Relaxed structures: P4/nmm BaZrN2(001) on Immm Na2PtO2(001)

5 cells of BaZrN2(001) on 6 of Na2PtO2(001), with [2-10] along [010]; the film is strained by +1.1% and −2.5% in the plane and +1.0% along its normal. The learned potential PET-MAD placed the film on the substrate, for up to three pairs of terminations. DFT then relaxed up to 6 Å on each side of the interface, with the rest of the substrate held and the rest of the film rigid, and the same atoms of each slab alone.

The interface (30 Ba, 60 N, 48 Na, 48 O, 24 Pt and 30 Zr atoms), relaxed in r2SCAN+rVV10:
240
Lattice="0 9.0776 0 -9.4078 0 0 0 0 56" pbc="T T F"
Na -6.273 0.01 6.767
Na -3.137 0.01 6.767
Na -0.001 0.01 6.767
Na -6.273 4.548 6.767
Na -3.137 4.548 6.767
Na -0.001 4.548 6.767
O -9.403 2.278 6.938
O -6.267 2.278 6.938
O -3.131 2.278 6.938
O -9.403 6.817 6.938
O -6.267 6.817 6.938
O -3.131 6.817 6.938
Pt -7.836 2.269 8.238
Pt -4.7 2.269 8.238
Pt -1.564 2.269 8.238
Pt -7.836 6.808 8.238
Pt -4.7 6.808 8.238
Pt -1.564 6.808 8.238
O -9.403 2.271 9.57
O -6.267 2.271 9.57
O -3.131 2.271 9.57
O -9.403 6.81 9.57
O -6.267 6.81 9.57
O -3.131 6.81 9.57
Na -6.275 0.001 9.955
Na -3.139 0.001 9.955
Na -0.003 0.001 9.955
Na -6.275 4.54 9.955
Na -3.139 4.54 9.955
Na -0.003 4.54 9.955
Na -7.834 2.269 11.303
Na -4.698 2.269 11.303
Na -1.562 2.269 11.303
Na -7.834 6.808 11.303
Na -4.698 6.808 11.303
Na -1.562 6.808 11.303
O -7.84 0 11.658
O -4.704 0 11.658
O -1.568 0 11.658
O -7.84 4.539 11.658
O -4.704 4.539 11.658
O -1.568 4.539 11.658
Pt -6.272 0 12.982
Pt -3.136 0 12.982
Pt 0 0 12.982
Pt -6.272 4.539 12.982
Pt -3.136 4.539 12.982
Pt 0 4.539 12.982
O -7.84 0 14.307
O -4.704 0 14.307
O -1.568 0 14.307
O -7.84 4.539 14.307
O -4.704 4.539 14.307
O -1.568 4.539 14.307
Na -7.84 2.269 14.628
Na -4.704 2.269 14.628
Na -1.568 2.269 14.628
Na -7.84 6.808 14.628
Na -4.704 6.808 14.628
Na -1.568 6.808 14.628
Na -6.272 0 16.012
Na -3.136 0 16.012
Na 0 0 16.012
Na -6.272 4.539 16.012
Na -3.136 4.539 16.012
Na 0 4.539 16.012
O -6.272 2.269 16.333
O -3.136 2.269 16.333
O 0 2.269 16.333
O -6.272 6.808 16.333
O -3.136 6.808 16.333
O 0 6.808 16.333
Pt -7.84 2.269 17.658
Pt -4.704 2.269 17.658
Pt -1.568 2.269 17.658
Pt -7.84 6.808 17.658
Pt -4.704 6.808 17.658
Pt -1.568 6.808 17.658
O -6.266 2.235 18.973
O -3.135 2.315 18.979
O -0.005 2.276 18.973
O -9.402 6.803 18.973
O -6.272 6.763 18.979
O -3.142 6.843 18.972
Na -9.406 0.001 19.287
Na -3.144 0.055 19.302
Na -6.261 4.494 19.334
Na 0 4.539 19.324
Na -3.147 4.585 19.334
Na -6.262 9.023 19.302
Na -7.837 2.118 20.606
Na -1.571 6.962 20.602
Na -4.705 2.268 20.726
Na -1.568 2.415 20.74
Na -7.84 6.663 20.742
Na -4.702 6.809 20.726
O -4.703 0 21.012
O -1.555 0.186 21.015
O -7.849 8.893 21.015
O -7.834 4.306 21.055
O -4.704 4.539 21.093
O -1.575 4.775 21.057
Pt -3.14 0.16 22.333
Pt -6.264 8.911 22.334
Pt -9.406 9.074 22.334
Pt -6.276 4.345 22.395
Pt 0 4.535 22.363
Pt -3.132 4.724 22.397
Na -7.84 1.896 23.507
Na -1.559 7.165 23.496
O -1.571 0.364 23.623
O -7.835 8.697 23.622
O -4.701 9.071 23.64
O -7.89 4.08 23.655
O -4.704 4.528 23.709
O -1.518 4.98 23.66
Na -5.026 2.16 24.178
Na -1.716 2.849 24.183
Na -7.707 6.209 24.188
Na -4.389 6.901 24.174
Ba -2.586 0.576 26.113
Ba -6.844 8.478 26.119
Ba -8.411 2.973 26.388
Ba -4.72 4.53 26.358
Ba -1.026 6.079 26.386
N -5.829 1.933 26.491
N -3.609 7.124 26.492
N -1.894 3.419 26.557
N -7.543 5.635 26.558
N -0.012 9.066 26.644
Zr -5.661 1.821 28.488
Zr -1.919 3.527 28.535
Zr -7.518 5.528 28.536
Zr -3.775 7.236 28.488
Zr -0.014 9.066 28.598
N -0.015 4.527 29.107
N -7.523 0.924 29.242
N -1.913 8.131 29.243
N -3.803 2.698 29.265
N -6.598 3.645 29.264
N -2.839 5.41 29.263
N -5.634 6.358 29.264
N -4.718 9.067 29.256
N -0.957 1.795 29.423
N -8.479 7.26 29.424
Zr -2.857 0.873 30.022
Zr -8.47 2.735 30.013
Zr -4.718 4.528 30.018
Zr -0.966 6.32 30.013
Zr -6.579 8.182 30.022
N -2.836 0.896 32.01
N -8.481 2.711 32.01
N -4.718 4.527 32.01
N -0.955 6.342 32.01
N -6.599 8.158 32.01
Ba -5.66 1.805 32.21
Ba -1.897 3.621 32.21
Ba -7.541 5.436 32.21
Ba -3.778 7.252 32.21
Ba -0.015 9.067 32.21
Ba -2.838 0.897 34.766
Ba -8.483 2.713 34.766
Ba -4.719 4.529 34.766
Ba -0.956 6.344 34.766
Ba -6.601 8.159 34.766
N -5.66 1.804 34.967
N -1.897 3.62 34.967
N -7.542 5.435 34.967
N -3.779 7.251 34.967
N -0.015 9.066 34.967
Zr -5.662 1.804 36.964
Zr -1.898 3.62 36.964
Zr -7.543 5.435 36.964
Zr -3.78 7.251 36.964
Zr -0.017 9.066 36.964
N -7.542 0.896 37.664
N -3.779 2.711 37.664
N -0.016 4.527 37.664
N -5.661 6.343 37.664
N -1.898 8.158 37.664
N -0.957 1.804 37.759
N -6.602 3.619 37.759
N -2.839 5.435 37.759
N -8.483 7.25 37.759
N -4.72 9.066 37.759
Zr -2.839 0.897 38.459
Zr -8.483 2.713 38.459
Zr -4.72 4.528 38.459
Zr -0.957 6.344 38.459
Zr -6.602 8.159 38.459
N -2.836 0.896 40.456
N -8.481 2.711 40.456
N -4.718 4.527 40.456
N -0.955 6.342 40.456
N -6.599 8.158 40.456
Ba -5.66 1.805 40.656
Ba -1.897 3.621 40.656
Ba -7.541 5.436 40.656
Ba -3.778 7.252 40.656
Ba -0.015 9.067 40.656
Ba -2.838 0.897 43.212
Ba -8.483 2.713 43.212
Ba -4.719 4.529 43.212
Ba -0.956 6.344 43.212
Ba -6.601 8.159 43.212
N -5.66 1.804 43.413
N -1.897 3.62 43.413
N -7.542 5.435 43.413
N -3.779 7.251 43.413
N -0.015 9.066 43.413
Zr -5.661 1.802 45.407
Zr -1.898 3.618 45.407
Zr -7.543 5.434 45.407
Zr -3.779 7.249 45.407
Zr -0.016 9.065 45.407
N -7.542 0.89 46.085
N -3.778 2.706 46.085
N -0.015 4.521 46.085
N -5.66 6.337 46.085
N -1.897 8.152 46.085
N -0.955 1.8 46.195
N -6.6 3.615 46.195
N -2.837 5.431 46.195
N -8.481 7.246 46.195
N -4.718 9.062 46.195
Zr -2.837 0.892 46.889
Zr -8.482 2.708 46.889
Zr -4.718 4.524 46.889
Zr -0.955 6.339 46.889
Zr -6.6 8.155 46.889
N -2.837 0.886 48.869
N -8.482 2.701 48.869
N -4.719 4.517 48.869
N -0.956 6.332 48.869
N -6.6 8.148 48.869
Ba -5.653 1.802 49.239
Ba -1.889 3.618 49.239
Ba -7.534 5.434 49.239
Ba -3.771 7.249 49.239
Ba -0.008 9.065 49.239

The strained slab of P4/nmm BaZrN2(001) alone (30 Ba, 60 N and 30 Zr atoms), relaxed in r2SCAN+rVV10:
120
Lattice="0 9.0776 0 -9.4078 0 0 0 0 38.4" pbc="T T F"
Ba -2.788 0.885 7.764
Ba -8.435 2.704 7.764
Ba -4.67 4.519 7.76
Ba -0.907 6.334 7.765
Ba -6.553 8.153 7.762
N -5.678 1.811 8.044
N -1.914 3.627 8.045
N -7.557 5.443 8.045
N -3.795 7.257 8.045
N -0.033 9.074 8.045
Zr -5.655 1.807 10.025
Zr -1.893 3.623 10.025
Zr -7.536 5.439 10.025
Zr -3.774 7.253 10.025
Zr -0.01 9.069 10.025
N -7.538 0.901 10.722
N -3.775 2.716 10.724
N -0.012 4.532 10.722
N -5.657 6.348 10.726
N -1.894 8.163 10.722
N -0.953 1.806 10.822
N -6.598 3.622 10.822
N -2.835 5.437 10.823
N -8.48 7.253 10.822
N -4.717 9.068 10.821
Zr -2.835 0.9 11.514
Zr -8.48 2.716 11.514
Zr -4.717 4.531 11.515
Zr -0.954 6.347 11.514
Zr -6.598 8.162 11.514
N -2.838 0.901 13.507
N -8.483 2.717 13.507
N -4.72 4.532 13.507
N -0.957 6.348 13.507
N -6.601 8.163 13.507
Ba -5.662 1.811 13.707
Ba -1.899 3.626 13.707
Ba -7.544 5.442 13.707
Ba -3.78 7.257 13.707
Ba -0.017 9.073 13.707
Ba -2.84 0.903 16.263
Ba -8.485 2.718 16.263
Ba -4.722 4.534 16.263
Ba -0.959 6.349 16.263
Ba -6.603 8.165 16.263
N -5.662 1.81 16.464
N -1.899 3.625 16.464
N -7.544 5.441 16.464
N -3.781 7.256 16.464
N -0.018 9.072 16.464
Zr -5.664 1.81 18.461
Zr -1.901 3.625 18.461
Zr -7.545 5.441 18.461
Zr -3.782 7.256 18.461
Zr -0.019 9.072 18.461
N -7.545 0.901 19.161
N -3.782 2.717 19.161
N -0.018 4.533 19.161
N -5.663 6.348 19.161
N -1.9 8.164 19.161
N -0.959 1.809 19.256
N -6.604 3.625 19.256
N -2.841 5.44 19.256
N -8.486 7.256 19.256
N -4.722 9.072 19.256
Zr -2.841 0.902 19.956
Zr -8.485 2.718 19.956
Zr -4.722 4.534 19.956
Zr -0.959 6.349 19.956
Zr -6.604 8.165 19.956
N -2.838 0.901 21.953
N -8.483 2.717 21.953
N -4.72 4.532 21.953
N -0.957 6.348 21.953
N -6.601 8.163 21.953
Ba -5.662 1.811 22.153
Ba -1.899 3.626 22.153
Ba -7.544 5.442 22.153
Ba -3.78 7.257 22.153
Ba -0.017 9.073 22.153
Ba -2.84 0.903 24.709
Ba -8.485 2.718 24.709
Ba -4.722 4.534 24.709
Ba -0.959 6.349 24.709
Ba -6.603 8.165 24.709
N -5.662 1.81 24.91
N -1.899 3.625 24.91
N -7.544 5.441 24.91
N -3.781 7.256 24.91
N -0.018 9.072 24.91
Zr -5.663 1.808 26.904
Zr -1.9 3.624 26.904
Zr -7.545 5.439 26.904
Zr -3.782 7.255 26.904
Zr -0.019 9.07 26.904
N -7.544 0.896 27.582
N -3.781 2.711 27.582
N -0.018 4.527 27.582
N -5.662 6.342 27.582
N -1.899 8.158 27.582
N -0.957 1.805 27.692
N -6.602 3.621 27.692
N -2.839 5.436 27.692
N -8.484 7.252 27.692
N -4.721 9.067 27.692
Zr -2.839 0.898 28.386
Zr -8.484 2.713 28.386
Zr -4.721 4.529 28.386
Zr -0.958 6.345 28.386
Zr -6.602 8.16 28.386
N -2.839 0.891 30.366
N -8.484 2.707 30.366
N -4.721 4.522 30.366
N -0.958 6.338 30.366
N -6.603 8.153 30.366
Ba -5.655 1.808 30.736
Ba -1.892 3.623 30.736
Ba -7.536 5.439 30.736
Ba -3.773 7.255 30.736
Ba -0.01 9.07 30.736
